Relaxed structures from a DFT study of these cases:
- a 2-atom Rh cluster on bare RuO2(110)
- a single Rh adatom on bare RuO2(110)
- a 3-atom Rh cluster on bare RuO2(110)
- a 4-atom Rh cluster on bare RuO2(110)
- a 5-atom Rh cluster on bare RuO2(110)
- a 6-atom Rh cluster on bare RuO2(110)

They can include metastable forms and reference structures, such as a clean host or a free molecule. Learned potentials proposed many of the starting structures, and made any amorphous part.

A slab (O72Rh3Ru36, net moment 3.8 μB), relaxed in PBEsol with the first 36 atoms held:
111
Lattice="11.253 0 0 -4.1649 10.4539 0 0 0 27.3" pbc="T T F"
O 0 0 2
O 8.684 1.742 2
O 6.114 3.484 2
O 3.544 5.227 2
O 0.975 6.969 2
O -1.595 8.711 2
O 2.367 0.725 3.229
Ru 4.342 0.871 3.229
Ru 9.968 0.871 3.229
O 6.316 1.017 3.229
O -0.202 2.467 3.229
Ru 1.772 2.613 3.229
Ru 7.399 2.613 3.229
O 3.747 2.759 3.229
O 8.481 4.21 3.229
Ru -0.797 4.356 3.229
Ru 4.829 4.356 3.229
O 1.177 4.502 3.229
O 5.912 5.952 3.229
Ru 2.259 6.098 3.229
Ru 7.886 6.098 3.229
O -1.393 6.244 3.229
O 3.342 7.694 3.229
Ru -0.31 7.84 3.229
Ru 5.316 7.84 3.229
O 7.291 7.986 3.229
O 0.772 9.437 3.229
Ru -2.88 9.582 3.229
Ru 2.747 9.582 3.229
O 4.721 9.728 3.229
O 0 0 4.457
O 8.684 1.742 4.457
O 6.114 3.484 4.457
O 3.544 5.227 4.457
O 0.975 6.969 4.457
O -1.595 8.711 4.457
O 4.349 0.866 5.113
O 1.766 2.618 5.103
O -0.802 4.359 5.107
O 7.884 6.099 5.111
O 5.317 7.84 5.111
O 2.749 9.581 5.113
Ru 3.06 1.74 6.31
Ru 0.483 3.487 6.304
Ru 9.169 5.228 6.321
Ru 6.6 6.97 6.317
Ru 4.032 8.711 6.322
Ru 1.465 10.452 6.323
O 1.973 0.137 6.372
O 6.716 1.604 6.378
Ru 8.687 1.743 6.392
O -0.598 1.876 6.367
O 4.147 3.343 6.372
Ru 6.113 3.485 6.396
O 8.082 3.622 6.373
O 1.58 5.088 6.367
Ru 3.547 5.224 6.4
O 5.513 5.364 6.368
O -0.995 6.832 6.373
Ru 0.975 6.966 6.392
O 2.944 7.104 6.375
O 7.689 8.574 6.369
Ru -1.596 8.712 6.396
O 0.374 8.847 6.378
O 5.122 10.317 6.375
Ru -4.161 10.452 6.4
O 1.771 2.614 7.506
O -0.802 4.359 7.537
O 7.884 6.099 7.539
O 5.319 7.838 7.545
O 2.757 9.576 7.536
O 4.331 0.878 7.554
O 8.722 1.745 8.317
O 6.107 3.497 8.321
O 3.555 5.236 8.327
O 0.986 6.932 8.317
O -1.61 8.713 8.321
O 7.083 10.44 8.327
Ru 1.743 2.633 9.362
Ru -0.801 4.358 9.407
Ru 7.873 6.106 9.402
Ru 5.333 7.829 9.416
Ru 2.764 9.57 9.431
O 2.352 0.781 9.532
Ru 4.287 0.908 9.472
O 6.342 1.004 9.456
O -0.199 2.496 9.55
O 3.688 2.753 9.532
O 1.151 4.488 9.55
O 0.793 9.418 9.456
Ru 9.968 0.862 9.613
Ru 7.449 2.645 9.564
O 8.495 4.246 9.552
Ru 4.83 4.331 9.616
O 5.931 5.958 9.589
Ru 2.268 6.101 9.612
O -1.421 6.218 9.552
O 3.376 7.715 9.58
Ru -0.321 7.782 9.564
O 7.292 7.965 9.589
Ru -2.857 9.59 9.616
O 4.714 9.689 9.579
O 0.008 -0.001 10.669
O 8.703 1.736 10.707
O 3.547 5.219 10.669
O 0.987 6.953 10.707
O 6.05 3.383 10.838
O -1.525 8.807 10.838
Rh 5.836 1.472 11.397
Rh 0.172 9.713 11.397
Rh 4.665 0.651 13.258

A slab (O72Rh3Ru36, net moment 3.2 μB), relaxed in PBEsol with the first 36 atoms held:
111
Lattice="11.253 0 0 -4.1649 10.4539 0 0 0 27.3" pbc="T T F"
O 0 0 2
O 8.684 1.742 2
O 6.114 3.484 2
O 3.544 5.227 2
O 0.975 6.969 2
O -1.595 8.711 2
O 2.367 0.725 3.229
Ru 4.342 0.871 3.229
Ru 9.968 0.871 3.229
O 6.316 1.017 3.229
O -0.202 2.467 3.229
Ru 1.772 2.613 3.229
Ru 7.399 2.613 3.229
O 3.747 2.759 3.229
O 8.481 4.21 3.229
Ru -0.797 4.356 3.229
Ru 4.829 4.356 3.229
O 1.177 4.502 3.229
O 5.912 5.952 3.229
Ru 2.259 6.098 3.229
Ru 7.886 6.098 3.229
O -1.393 6.244 3.229
O 3.342 7.694 3.229
Ru -0.31 7.84 3.229
Ru 5.316 7.84 3.229
O 7.291 7.986 3.229
O 0.772 9.437 3.229
Ru -2.88 9.582 3.229
Ru 2.747 9.582 3.229
O 4.721 9.728 3.229
O 0 0 4.457
O 8.684 1.742 4.457
O 6.114 3.484 4.457
O 3.544 5.227 4.457
O 0.975 6.969 4.457
O -1.595 8.711 4.457
O 4.342 0.86 5.107
O 1.767 2.606 5.106
O -0.816 4.358 5.103
O 7.877 6.097 5.108
O 5.316 7.834 5.109
O 2.756 9.575 5.106
Ru 5.626 0.001 6.31
Ru 3.055 1.731 6.311
Ru 0.484 3.481 6.302
Ru 9.162 5.229 6.309
Ru 6.597 6.965 6.324
Ru 4.035 8.707 6.313
O 1.97 0.13 6.374
O 6.713 1.607 6.363
Ru 8.681 1.739 6.399
O -0.6 1.874 6.38
O 4.14 3.342 6.363
Ru 6.107 3.484 6.4
O 8.078 3.618 6.378
O 1.569 5.084 6.356
Ru 3.534 5.222 6.394
O 5.504 5.362 6.383
O -0.992 6.826 6.368
Ru 0.974 6.963 6.417
O 2.939 7.105 6.383
O 7.69 8.566 6.371
Ru -1.593 8.703 6.399
O 0.376 8.844 6.386
O 5.118 10.313 6.36
Ru 7.088 10.447 6.4
O 4.381 0.893 7.526
O 1.767 2.645 7.528
O -0.799 4.362 7.509
O 7.877 6.1 7.547
O 5.322 7.841 7.547
O 2.756 9.585 7.524
O 8.63 1.709 8.322
O 6.118 3.474 8.324
O 3.515 5.196 8.315
O -1.586 8.647 8.322
O 7.026 10.412 8.32
O 0.967 6.907 8.354
O 2.345 0.682 9.171
Ru 1.691 2.551 9.447
Ru -0.842 4.353 9.369
Ru 7.868 6.091 9.418
Ru 5.314 7.827 9.414
Ru 2.758 9.528 9.391
Ru 4.328 0.802 9.463
O -0.255 2.486 9.471
O 8.469 4.221 9.541
O 0.821 9.4 9.499
Ru -2.872 9.565 9.542
O 6.279 0.936 9.61
Ru 9.932 0.859 9.595
Ru 7.369 2.574 9.612
O 3.735 2.701 9.553
O 1.103 4.435 9.587
Ru 4.833 4.391 9.577
O 5.911 5.977 9.558
O -1.439 6.224 9.61
O 3.37 7.657 9.586
Ru -0.298 7.827 9.621
O 7.285 7.964 9.606
O 4.705 9.683 9.602
Ru 2.26 6.005 9.657
O 8.676 1.754 10.702
O 6.107 3.484 10.666
O 0.987 6.939 10.673
O 0.102 0.167 10.765
O -1.459 8.985 10.831
O 3.46 5.043 10.934
Rh 3.228 3.009 11.401
Rh 3.442 0.198 11.646
Rh 1.354 1.372 11.667

A slab (O72Rh3Ru36, net moment 3.1 μB), relaxed in PBEsol with the first 36 atoms held:
111
Lattice="11.253 0 0 -4.1649 10.4539 0 0 0 27.3" pbc="T T F"
O 0 0 2
O 8.684 1.742 2
O 6.114 3.484 2
O 3.544 5.227 2
O 0.975 6.969 2
O -1.595 8.711 2
O 2.367 0.725 3.229
Ru 4.342 0.871 3.229
Ru 9.968 0.871 3.229
O 6.316 1.017 3.229
O -0.202 2.467 3.229
Ru 1.772 2.613 3.229
Ru 7.399 2.613 3.229
O 3.747 2.759 3.229
O 8.481 4.21 3.229
Ru -0.797 4.356 3.229
Ru 4.829 4.356 3.229
O 1.177 4.502 3.229
O 5.912 5.952 3.229
Ru 2.259 6.098 3.229
Ru 7.886 6.098 3.229
O -1.393 6.244 3.229
O 3.342 7.694 3.229
Ru -0.31 7.84 3.229
Ru 5.316 7.84 3.229
O 7.291 7.986 3.229
O 0.772 9.437 3.229
Ru -2.88 9.582 3.229
Ru 2.747 9.582 3.229
O 4.721 9.728 3.229
O 0 0 4.457
O 8.684 1.742 4.457
O 6.114 3.484 4.457
O 3.544 5.227 4.457
O 0.975 6.969 4.457
O -1.595 8.711 4.457
O 4.353 0.864 5.106
O 1.774 2.61 5.109
O -0.801 4.355 5.109
O 7.875 6.106 5.106
O 5.314 7.842 5.11
O 2.749 9.581 5.11
Ru 3.058 1.741 6.311
Ru 0.484 3.479 6.314
Ru -2.083 5.227 6.31
Ru 6.598 6.974 6.314
Ru 4.03 8.709 6.326
Ru 1.468 10.453 6.313
O 1.97 0.137 6.379
O 6.712 1.608 6.369
Ru 8.681 1.742 6.396
O -0.602 1.878 6.37
O 4.146 3.347 6.363
Ru 6.114 3.485 6.41
O 8.082 3.622 6.378
O 1.574 5.087 6.373
Ru 3.546 5.223 6.392
O 5.518 5.363 6.37
O -0.995 6.832 6.362
Ru 0.97 6.97 6.391
O 2.942 7.105 6.377
O 7.693 8.572 6.37
Ru -1.595 8.711 6.411
O 0.371 8.853 6.37
O 5.119 10.315 6.372
Ru -4.163 10.451 6.397
O 4.35 0.877 7.526
O 1.813 2.621 7.532
O -0.805 4.396 7.531
O 7.889 6.108 7.525
O 5.313 7.846 7.548
O 2.753 9.582 7.548
O 8.624 1.728 8.316
O 6.075 3.474 8.343
O 3.578 5.216 8.307
O 0.952 6.996 8.305
O -1.59 8.672 8.345
O 7.098 10.393 8.316
O -0.221 2.439 9.172
Ru 4.36 0.85 9.393
O 1.176 4.499 9.402
Ru 7.86 6.107 9.392
Ru 5.324 7.851 9.419
Ru 2.753 9.594 9.419
O 2.413 0.719 9.525
Ru 9.97 0.872 9.533
Ru 1.753 2.567 9.469
O 8.458 4.249 9.522
Ru -0.834 4.32 9.467
Ru 2.312 6.178 9.521
O 3.37 7.736 9.542
O 6.312 0.993 9.6
Ru 7.389 2.625 9.611
O 3.714 2.699 9.601
Ru 4.778 4.339 9.64
O 5.9 5.979 9.585
O -1.437 6.19 9.6
Ru -0.305 7.784 9.642
O 7.27 7.973 9.6
O 0.802 9.434 9.587
Ru -2.864 9.579 9.612
O 4.72 9.726 9.595
O 6.101 3.493 10.678
O -1.582 8.7 10.677
O 0.134 0.224 10.8
O 8.84 1.948 10.797
O 3.427 5.147 10.768
O 0.94 6.822 10.779
Rh 1.154 4.483 11.302
Rh 0.816 1.867 11.653
Rh -1.15 3.198 11.652

A slab (O72Rh3Ru36, net moment 4.8 μB), relaxed in PBEsol with the first 36 atoms held:
111
Lattice="11.253 0 0 -4.1649 10.4539 0 0 0 27.3" pbc="T T F"
O 0 0 2
O 8.684 1.742 2
O 6.114 3.484 2
O 3.544 5.227 2
O 0.975 6.969 2
O -1.595 8.711 2
O 2.367 0.725 3.229
Ru 4.342 0.871 3.229
Ru 9.968 0.871 3.229
O 6.316 1.017 3.229
O -0.202 2.467 3.229
Ru 1.772 2.613 3.229
Ru 7.399 2.613 3.229
O 3.747 2.759 3.229
O 8.481 4.21 3.229
Ru -0.797 4.356 3.229
Ru 4.829 4.356 3.229
O 1.177 4.502 3.229
O 5.912 5.952 3.229
Ru 2.259 6.098 3.229
Ru 7.886 6.098 3.229
O -1.393 6.244 3.229
O 3.342 7.694 3.229
Ru -0.31 7.84 3.229
Ru 5.316 7.84 3.229
O 7.291 7.986 3.229
O 0.772 9.437 3.229
Ru -2.88 9.582 3.229
Ru 2.747 9.582 3.229
O 4.721 9.728 3.229
O 0 0 4.457
O 8.684 1.742 4.457
O 6.114 3.484 4.457
O 3.544 5.227 4.457
O 0.975 6.969 4.457
O -1.595 8.711 4.457
O 4.337 0.871 5.106
O 1.772 2.613 5.108
O -0.793 4.355 5.106
O 7.891 6.1 5.107
O 5.316 7.84 5.111
O 2.742 9.58 5.107
Ru 5.623 0.002 6.307
Ru 3.055 1.743 6.315
Ru 0.489 3.483 6.315
Ru -2.078 5.225 6.308
Ru 6.598 6.972 6.316
Ru 4.034 8.708 6.315
Ru 11.25 -0.001 6.401
O 1.965 0.14 6.374
O 6.715 1.607 6.371
Ru 8.684 1.741 6.4
O -0.602 1.879 6.373
O 4.146 3.347 6.372
Ru 6.114 3.485 6.4
O 8.082 3.619 6.371
O 1.579 5.086 6.374
Ru 3.547 5.226 6.4
O 5.513 5.366 6.374
O -0.992 6.835 6.375
Ru 0.976 6.964 6.399
O 2.946 7.105 6.378
O 7.687 8.575 6.378
Ru -1.596 8.716 6.398
O 0.372 8.845 6.375
O 5.119 10.314 6.374
O 4.335 0.872 7.532
O 1.772 2.613 7.538
O -0.79 4.355 7.532
O 7.893 6.092 7.511
O 2.74 9.588 7.51
O 5.316 7.841 7.558
O 11.241 0 8.324
O 8.674 1.751 8.321
O 6.121 3.473 8.321
O 3.556 5.224 8.322
O 0.953 6.954 8.329
O -1.573 8.726 8.328
Ru 4.332 0.892 9.399
Ru 1.772 2.613 9.401
Ru -0.788 4.333 9.399
Ru 7.904 6.062 9.378
Ru 2.728 9.616 9.377
O 6.28 1.016 9.533
O 8.517 4.208 9.531
O 5.962 5.95 9.526
O 3.306 7.747 9.509
Ru 5.315 7.839 9.507
O 7.328 7.931 9.512
O 4.668 9.728 9.533
O 2.379 0.76 9.573
Ru 9.957 0.855 9.613
O -0.176 2.471 9.562
Ru 7.398 2.613 9.6
O 3.719 2.754 9.564
Ru 4.837 4.372 9.613
O 1.165 4.466 9.571
Ru 2.242 6.07 9.582
O -1.401 6.2 9.559
Ru -0.31 7.839 9.615
O 0.781 9.478 9.557
Ru -2.86 9.61 9.582
O 8.68 1.744 10.671
O 6.115 3.483 10.668
O 0.957 6.969 10.693
O -1.575 8.709 10.694
O 11.207 0.021 10.896
O 3.592 5.209 10.899
Rh 3.885 7.066 11.422
Rh 6.766 8.607 11.408
Rh 5.382 7.747 13.021

A slab (O72Rh3Ru36, net moment 4.8 μB), relaxed in PBEsol with the first 36 atoms held:
111
Lattice="11.253 0 0 -4.1649 10.4539 0 0 0 27.3" pbc="T T F"
O 0 0 2
O 8.684 1.742 2
O 6.114 3.484 2
O 3.544 5.227 2
O 0.975 6.969 2
O -1.595 8.711 2
O 2.367 0.725 3.229
Ru 4.342 0.871 3.229
Ru 9.968 0.871 3.229
O 6.316 1.017 3.229
O -0.202 2.467 3.229
Ru 1.772 2.613 3.229
Ru 7.399 2.613 3.229
O 3.747 2.759 3.229
O 8.481 4.21 3.229
Ru -0.797 4.356 3.229
Ru 4.829 4.356 3.229
O 1.177 4.502 3.229
O 5.912 5.952 3.229
Ru 2.259 6.098 3.229
Ru 7.886 6.098 3.229
O -1.393 6.244 3.229
O 3.342 7.694 3.229
Ru -0.31 7.84 3.229
Ru 5.316 7.84 3.229
O 7.291 7.986 3.229
O 0.772 9.437 3.229
Ru -2.88 9.582 3.229
Ru 2.747 9.582 3.229
O 4.721 9.728 3.229
O 0 0 4.457
O 8.684 1.742 4.457
O 6.114 3.484 4.457
O 3.544 5.227 4.457
O 0.975 6.969 4.457
O -1.595 8.711 4.457
O 4.346 0.868 5.106
O 1.779 2.609 5.103
O -0.804 4.361 5.113
O 7.884 6.1 5.112
O 5.316 7.84 5.11
O 2.749 9.581 5.109
Ru 3.061 1.74 6.303
Ru 0.484 3.487 6.311
Ru 9.169 5.228 6.323
Ru 6.601 6.969 6.32
Ru 4.034 8.71 6.315
Ru 1.464 10.452 6.318
Ru 11.251 0.002 6.402
O 1.965 0.138 6.367
O 6.716 1.604 6.373
Ru 8.685 1.742 6.397
O -0.602 1.883 6.372
O 4.144 3.351 6.367
Ru 6.112 3.484 6.395
O 8.082 3.622 6.377
O 1.572 5.09 6.372
Ru 3.541 5.228 6.402
O 5.51 5.363 6.375
O -0.995 6.833 6.378
Ru 0.976 6.968 6.398
O 2.944 7.106 6.369
O 7.689 8.578 6.375
Ru -1.595 8.714 6.395
O 0.374 8.848 6.373
O 5.12 10.316 6.368
O 4.347 0.868 7.534
O 1.773 2.613 7.504
O 7.876 6.104 7.533
O 5.314 7.842 7.543
O 2.749 9.581 7.534
O -0.788 4.349 7.56
O 8.693 1.731 8.316
O 6.078 3.485 8.317
O 3.551 5.238 8.326
O 0.989 6.965 8.318
O -1.61 8.746 8.316
O 7.08 10.443 8.327
Ru 4.348 0.868 9.406
Ru 1.801 2.595 9.359
Ru 7.873 6.107 9.425
Ru 5.302 7.85 9.414
Ru 2.759 9.574 9.397
O 2.396 0.74 9.549
O 6.305 0.981 9.54
O -0.143 2.473 9.529
O 3.743 2.729 9.547
O 8.458 4.222 9.469
Ru -0.745 4.321 9.483
O 1.194 4.445 9.529
O -1.413 6.263 9.468
O 0.801 9.461 9.54
Ru 9.966 0.896 9.615
Ru 7.354 2.579 9.564
Ru 4.83 4.365 9.612
O 5.921 5.991 9.575
Ru 2.238 6.09 9.614
O 3.343 7.715 9.583
Ru -0.297 7.896 9.563
O 7.259 7.963 9.576
Ru -2.887 9.579 9.614
O 4.702 9.721 9.584
O 11.249 0.005 10.664
O 6.091 3.48 10.698
O 3.539 5.228 10.667
O -1.601 8.735 10.702
O 8.749 1.851 10.84
O 0.901 6.87 10.835
Rh 8.996 3.732 11.434
Rh -0.756 5.948 11.43
Rh -1.046 4.53 13.266

A slab (O72Rh3Ru36, net moment 4.9 μB), relaxed in r2SCAN+rVV10 with the first 36 atoms held:
111
Lattice="11.253 0 0 -4.1649 10.4539 0 0 0 27.3" pbc="T T F"
O 0 0 2
O 8.684 1.742 2
O 6.114 3.484 2
O 3.544 5.227 2
O 0.975 6.969 2
O -1.595 8.711 2
O 2.367 0.725 3.229
Ru 4.342 0.871 3.229
Ru 9.968 0.871 3.229
O 6.316 1.017 3.229
O -0.202 2.467 3.229
Ru 1.772 2.613 3.229
Ru 7.399 2.613 3.229
O 3.747 2.759 3.229
O 8.481 4.21 3.229
Ru -0.797 4.356 3.229
Ru 4.829 4.356 3.229
O 1.177 4.502 3.229
O 5.912 5.952 3.229
Ru 2.259 6.098 3.229
Ru 7.886 6.098 3.229
O -1.393 6.244 3.229
O 3.342 7.694 3.229
Ru -0.31 7.84 3.229
Ru 5.316 7.84 3.229
O 7.291 7.986 3.229
O 0.772 9.437 3.229
Ru -2.88 9.582 3.229
Ru 2.747 9.582 3.229
O 4.721 9.728 3.229
O 0 0 4.457
O 8.684 1.742 4.457
O 6.114 3.484 4.457
O 3.544 5.227 4.457
O 0.975 6.969 4.457
O -1.595 8.711 4.457
O 4.336 0.864 5.106
O 1.768 2.605 5.106
O -0.804 4.354 5.098
O 7.881 6.096 5.102
O 5.316 7.835 5.102
O 2.747 9.575 5.098
Ru 3.053 1.736 6.345
Ru 0.489 3.475 6.33
Ru 9.167 5.227 6.325
Ru 6.598 6.965 6.336
Ru 4.033 8.708 6.325
Ru 1.452 10.452 6.33
O 1.971 0.141 6.387
O 6.705 1.591 6.362
Ru 8.676 1.739 6.419
O -0.601 1.885 6.391
O 4.137 3.334 6.375
Ru 6.114 3.478 6.406
O 8.091 3.627 6.377
O 1.567 5.075 6.361
Ru 3.538 5.224 6.406
O 5.516 5.368 6.387
O -0.998 6.815 6.372
Ru 0.974 6.961 6.418
O 2.945 7.116 6.376
O 7.679 8.559 6.378
Ru -1.597 8.703 6.415
O 0.378 8.851 6.391
O 5.105 10.306 6.372
Ru 7.081 10.449 6.416
O 4.379 0.871 7.572
O 1.759 2.647 7.572
O -0.798 4.362 7.566
O 7.884 6.098 7.581
O 5.317 7.838 7.581
O 2.753 9.584 7.567
O 6.142 3.474 8.327
O 3.524 5.25 8.326
O -1.608 8.632 8.334
O 7.019 10.412 8.335
O 8.631 1.723 8.358
O 0.978 6.913 8.357
O 2.339 0.681 9.248
O 3.745 2.757 9.386
Ru -0.821 4.339 9.416
Ru 7.882 6.082 9.437
Ru 5.303 7.831 9.437
Ru 2.74 9.555 9.417
Ru 4.301 0.819 9.524
Ru 1.739 2.555 9.524
Ru -2.898 9.556 9.542
Ru 9.929 0.876 9.635
O -0.243 2.473 9.57
O 8.466 4.214 9.644
Ru 4.846 4.381 9.556
O 5.92 5.964 9.616
O 3.351 7.682 9.647
Ru -0.291 7.805 9.633
O 0.793 9.401 9.571
O 6.275 0.957 9.693
Ru 7.354 2.582 9.703
O 1.136 4.441 9.691
Ru 2.247 6.044 9.703
O -1.413 6.216 9.664
O 7.273 7.96 9.674
O 4.703 9.699 9.669
O 0.127 0.161 10.816
O 8.643 1.755 10.799
O 6.014 3.419 10.806
O 3.518 5.109 10.805
O 0.999 6.934 10.798
O -1.492 8.887 10.814
Rh 3.582 2.513 11.441
Rh 3.374 0.003 11.793
Rh 1.326 1.395 11.793

A slab (O72Rh3Ru36, net moment 4.4 μB), relaxed in RPBE with the first 36 atoms held:
111
Lattice="11.253 0 0 -4.1649 10.4539 0 0 0 27.3" pbc="T T F"
O 0 0 2
O 8.684 1.742 2
O 6.114 3.484 2
O 3.544 5.227 2
O 0.975 6.969 2
O -1.595 8.711 2
O 2.367 0.725 3.229
Ru 4.342 0.871 3.229
Ru 9.968 0.871 3.229
O 6.316 1.017 3.229
O -0.202 2.467 3.229
Ru 1.772 2.613 3.229
Ru 7.399 2.613 3.229
O 3.747 2.759 3.229
O 8.481 4.21 3.229
Ru -0.797 4.356 3.229
Ru 4.829 4.356 3.229
O 1.177 4.502 3.229
O 5.912 5.952 3.229
Ru 2.259 6.098 3.229
Ru 7.886 6.098 3.229
O -1.393 6.244 3.229
O 3.342 7.694 3.229
Ru -0.31 7.84 3.229
Ru 5.316 7.84 3.229
O 7.291 7.986 3.229
O 0.772 9.437 3.229
Ru -2.88 9.582 3.229
Ru 2.747 9.582 3.229
O 4.721 9.728 3.229
O 0 0 4.457
O 8.684 1.742 4.457
O 6.114 3.484 4.457
O 3.544 5.227 4.457
O 0.975 6.969 4.457
O -1.595 8.711 4.457
O 4.336 0.854 5.149
O 1.766 2.6 5.147
O -0.815 4.35 5.141
O 7.876 6.095 5.146
O 5.313 7.832 5.147
O 2.749 9.574 5.146
Ru 5.619 0 6.395
O 6.705 1.601 6.43
Ru 3.054 1.728 6.399
O 4.134 3.335 6.424
Ru 0.486 3.474 6.385
O 1.565 5.077 6.419
Ru 9.161 5.226 6.383
O -0.994 6.819 6.433
Ru 6.596 6.964 6.4
O 7.687 8.561 6.436
Ru 4.032 8.707 6.388
O 5.112 10.309 6.425
O 1.97 0.13 6.454
Ru 8.676 1.737 6.474
O -0.602 1.874 6.457
Ru 6.102 3.482 6.479
O 8.075 3.62 6.453
Ru 3.532 5.218 6.459
O 5.506 5.363 6.454
Ru 0.974 6.958 6.498
O 2.941 7.106 6.455
Ru -1.593 8.699 6.473
O 0.378 8.842 6.464
Ru 7.084 10.444 6.476
O -0.798 4.364 7.63
O 4.378 0.893 7.657
O 1.767 2.639 7.662
O 7.877 6.101 7.67
O 5.323 7.844 7.67
O 2.757 9.585 7.651
O 8.62 1.697 8.44
O 6.095 3.459 8.447
O 3.51 5.178 8.42
O -1.594 8.637 8.435
O 7.027 10.393 8.435
O 0.965 6.892 8.479
O 2.341 0.673 9.389
Ru -0.844 4.345 9.518
Ru 2.755 9.518 9.547
Ru 4.314 0.787 9.645
O -0.262 2.474 9.623
Ru 1.687 2.538 9.625
Ru 7.862 6.078 9.572
Ru 5.309 7.823 9.564
O 0.812 9.385 9.647
O 8.466 4.207 9.704
Ru 4.804 4.39 9.75
O 5.9 5.969 9.712
Ru -2.875 9.55 9.702
O 6.272 0.926 9.817
Ru 9.928 0.861 9.763
Ru 7.363 2.566 9.797
O 3.722 2.69 9.795
O 1.104 4.427 9.776
Ru 2.284 5.98 9.842
O -1.443 6.222 9.803
O 3.371 7.644 9.763
Ru -0.291 7.811 9.784
O 7.283 7.951 9.802
O 4.707 9.683 9.803
O 8.673 1.761 10.93
O 6.105 3.497 10.873
O 0.998 6.923 10.878
O 0.11 0.145 10.973
O -1.477 8.974 11.054
O 3.471 5.058 11.211
Rh 3.171 3.014 11.677
Rh 3.438 0.154 11.952
Rh 1.278 1.378 11.978

A slab (O72Rh3Ru36, net moment 6.3 μB), relaxed in r2SCAN+rVV10 with the first 36 atoms held:
111
Lattice="11.253 0 0 -4.1649 10.4539 0 0 0 27.3" pbc="T T F"
O 0 0 2
O 8.684 1.742 2
O 6.114 3.484 2
O 3.544 5.227 2
O 0.975 6.969 2
O -1.595 8.711 2
O 2.367 0.725 3.229
Ru 4.342 0.871 3.229
Ru 9.968 0.871 3.229
O 6.316 1.017 3.229
O -0.202 2.467 3.229
Ru 1.772 2.613 3.229
Ru 7.399 2.613 3.229
O 3.747 2.759 3.229
O 8.481 4.21 3.229
Ru -0.797 4.356 3.229
Ru 4.829 4.356 3.229
O 1.177 4.502 3.229
O 5.912 5.952 3.229
Ru 2.259 6.098 3.229
Ru 7.886 6.098 3.229
O -1.393 6.244 3.229
O 3.342 7.694 3.229
Ru -0.31 7.84 3.229
Ru 5.316 7.84 3.229
O 7.291 7.986 3.229
O 0.772 9.437 3.229
Ru -2.88 9.582 3.229
Ru 2.747 9.582 3.229
O 4.721 9.728 3.229
O 0 0 4.457
O 8.684 1.742 4.457
O 6.114 3.484 4.457
O 3.544 5.227 4.457
O 0.975 6.969 4.457
O -1.595 8.711 4.457
O 4.336 0.871 5.1
O 1.772 2.613 5.103
O -0.793 4.355 5.1
O 7.888 6.104 5.103
O 5.317 7.839 5.108
O 2.745 9.575 5.101
Ru 5.625 0.001 6.317
Ru 3.053 1.739 6.329
Ru 0.49 3.487 6.329
Ru -2.082 5.225 6.32
Ru 6.594 6.977 6.339
Ru 4.04 8.702 6.338
Ru 11.247 0.003 6.427
O 1.97 0.146 6.387
O 6.709 1.596 6.366
Ru 8.682 1.743 6.408
O -0.597 1.892 6.376
O 4.141 3.333 6.373
Ru 6.114 3.483 6.407
O 8.087 3.63 6.368
O 1.574 5.079 6.385
Ru 3.55 5.223 6.425
O 5.521 5.373 6.383
O -1.002 6.823 6.365
Ru 0.973 6.967 6.414
O 2.952 7.111 6.391
O 7.681 8.569 6.391
Ru -1.594 8.712 6.415
O 0.381 8.857 6.366
O 5.112 10.306 6.38
O 2.741 9.582 7.545
O 4.338 0.868 7.57
O 1.772 2.613 7.573
O -0.794 4.359 7.57
O 7.894 6.099 7.55
O 5.317 7.842 7.601
O 8.668 1.748 8.339
O 6.122 3.473 8.339
O 0.941 6.966 8.338
O -1.563 8.712 8.339
O 11.232 0.02 8.356
O 3.564 5.203 8.354
Ru 4.334 0.886 9.426
Ru 1.77 2.614 9.427
Ru -0.793 4.34 9.427
Ru 7.903 6.066 9.404
Ru 2.723 9.616 9.395
O 3.304 7.724 9.512
O 7.325 7.958 9.521
O 2.374 0.745 9.596
O 6.291 1.013 9.607
O 8.505 4.213 9.597
O 1.168 4.483 9.597
O 5.972 5.948 9.579
Ru 2.218 6.081 9.57
Ru 5.31 7.841 9.562
Ru -2.837 9.599 9.573
O 4.653 9.732 9.586
Ru 9.919 0.874 9.661
O -0.191 2.482 9.664
Ru 7.398 2.614 9.671
O 3.731 2.743 9.666
Ru 4.876 4.354 9.662
O -1.398 6.207 9.661
Ru -0.309 7.839 9.722
O 0.775 9.472 9.654
O 8.654 1.751 10.805
O 6.142 3.48 10.806
O 3.612 5.246 10.828
O 0.956 6.994 10.814
O -1.564 8.693 10.812
O 7.017 10.43 10.83
Rh 3.86 7.104 11.529
Rh 6.78 8.566 11.499
Rh 5.423 7.635 13.107
